Relaxed structures: Ga2VPO8

In Ga2VPO8, a fraction x of the V atoms was replaced by Nb. Every composition used one cell of 24 atoms with 2 of these sites, and the atoms and the lattice relaxed.

Ga2VPO8 (P-4), relaxed in HSE06 (VASP):
{"group": "P-4", "cell": {"a": 5.177, "c": 7.775}, "sites": [["Ga", "2g", 0, 0.5, 0.2333], ["O", "4h", 0.1075, 0.7788, 0.1086], ["O", "4h", 0.2595, 0.3896, 0.3725], ["P", "1a", 0, 0, 0], ["V", "1d", 0.5, 0.5, 0.5]]}

Ga2VPO8 (P-4), relaxed in PBEsol (VASP):
{"group": "P-4", "cell": {"a": 5.105, "c": 7.764}, "sites": [["Ga", "2g", 0, 0.5, 0.2331], ["O", "4h", 0.1235, 0.7788, 0.1087], ["O", "4h", 0.259, 0.3754, 0.372], ["P", "1a", 0, 0, 0], ["V", "1d", 0.5, 0.5, 0.5]]}

Ga2VPO8 (P-4), relaxed in r2SCAN (VASP):
{"group": "P-4", "cell": {"a": 5.06, "c": 7.763}, "sites": [["Ga", "2g", 0, 0.5, 0.2332], ["O", "4h", 0.1262, 0.7803, 0.1084], ["O", "4h", 0.2596, 0.3682, 0.372], ["P", "1a", 0, 0, 0], ["V", "1d", 0.5, 0.5, 0.5]]}

Ga2VPO8 (P-4), relaxed in SG4 (VASP):
{"group": "P-4", "cell": {"a": 5.16, "c": 7.776}, "sites": [["Ga", "2g", 0, 0.5, 0.2327], ["O", "4h", 0.1159, 0.7785, 0.1086], ["O", "4h", 0.2586, 0.3839, 0.372], ["P", "1a", 0, 0, 0], ["V", "1d", 0.5, 0.5, 0.5]]}

Ga4NbVP2O16 (I-4), relaxed in PBEsol (VASP):
{"group": "I-4", "cell": {"a": 7.322, "c": 15.731}, "sites": [["Ga", "8g", 0.2392, 0.2452, 0.6363], ["Nb", "2a", 0, 0, 0], ["O", "8g", 0.0412, 0.327, 0.6969], ["O", "8g", 0.0597, 0.8222, 0.4358], ["O", "8g", 0.0613, 0.3345, 0.1964], ["O", "8g", 0.0672, 0.8096, 0.9311], ["P", "2c", 0, 0.5, 0.25], ["P", "2d", 0, 0.5, 0.75], ["V", "2b", 0, 0, 0.5]]}

Ga4NbVP2O16 (I-4), relaxed in r2SCAN (VASP):
{"group": "I-4", "cell": {"a": 7.254, "c": 15.752}, "sites": [["Ga", "8g", 0.2387, 0.2451, 0.6363], ["Nb", "2a", 0, 0, 0], ["O", "8g", 0.0387, 0.3263, 0.6972], ["O", "8g", 0.0557, 0.8189, 0.4357], ["O", "8g", 0.0596, 0.3337, 0.1966], ["O", "8g", 0.0636, 0.8061, 0.9311], ["P", "2c", 0, 0.5, 0.25], ["P", "2d", 0, 0.5, 0.75], ["V", "2b", 0, 0, 0.5]]}

Ga4NbVP2O16 (I-4), relaxed in SG4 (VASP):
{"group": "I-4", "cell": {"a": 7.396, "c": 15.754}, "sites": [["Ga", "8g", 0.2395, 0.2453, 0.6364], ["Nb", "2a", 0, 0, 0], ["O", "8g", 0.0452, 0.3303, 0.6969], ["O", "8g", 0.064, 0.8261, 0.4358], ["O", "8g", 0.065, 0.3383, 0.1964], ["O", "8g", 0.0713, 0.8139, 0.9311], ["P", "2c", 0, 0.5, 0.25], ["P", "2d", 0, 0.5, 0.75], ["V", "2b", 0, 0, 0.5]]}

Ga2NbPO8 (P-4), relaxed in HSE06 (VASP):
{"group": "P-4", "cell": {"a": 5.326, "c": 7.988}, "sites": [["Ga", "2g", 0, 0.5, 0.222], ["Nb", "1d", 0.5, 0.5, 0.5], ["O", "4h", 0.0967, 0.7799, 0.1048], ["O", "4h", 0.2477, 0.3989, 0.3615], ["P", "1a", 0, 0, 0]]}

Ga2NbPO8 (P-4), relaxed in PBEsol (VASP):
{"group": "P-4", "cell": {"a": 5.245, "c": 7.97}, "sites": [["Ga", "2g", 0, 0.5, 0.2218], ["Nb", "1d", 0.5, 0.5, 0.5], ["O", "4h", 0.1142, 0.7798, 0.1048], ["O", "4h", 0.247, 0.3827, 0.3613], ["P", "1a", 0, 0, 0]]}

Ga2NbPO8 (P-4), relaxed in r2SCAN (VASP):
{"group": "P-4", "cell": {"a": 5.196, "c": 7.984}, "sites": [["Ga", "2g", 0, 0.5, 0.2217], ["Nb", "1d", 0.5, 0.5, 0.5], ["O", "4h", 0.1173, 0.7811, 0.1043], ["O", "4h", 0.2472, 0.3753, 0.3612], ["P", "1a", 0, 0, 0]]}

Ga2NbPO8 (P-4), relaxed in SG4 (VASP):
{"group": "P-4", "cell": {"a": 5.299, "c": 7.979}, "sites": [["Ga", "2g", 0, 0.5, 0.2217], ["Nb", "1d", 0.5, 0.5, 0.5], ["O", "4h", 0.1066, 0.7796, 0.1049], ["O", "4h", 0.2471, 0.3912, 0.3613], ["P", "1a", 0, 0, 0]]}
